Relaxed structures from a DFT study of gaseous CoH; name: cobalt monohydride

They can include metastable forms and fragments. An ion may have rearranged or come apart. Learned potentials proposed many of the starting structures.

The neutral form of CoH (1 Co and 1 H atoms, triplet), relaxed in ωB97X-D3(BJ):
2
pbc="F F F"
Co -0.089 -0.186 -0.738
H 0.089 0.186 0.738

The cation of CoH (1 Co and 1 H atoms, charge +1, quartet), relaxed in ωB97X-D3(BJ):
2
pbc="F F F"
Co -0.071 -0.18 -0.735
H 0.071 0.18 0.735

The anion of CoH (1 Co and 1 H atoms, charge -1, quartet), relaxed in ωB97X-D3(BJ):
2
pbc="F F F"
Co -0.063 -0.188 -0.796
H 0.063 0.188 0.796
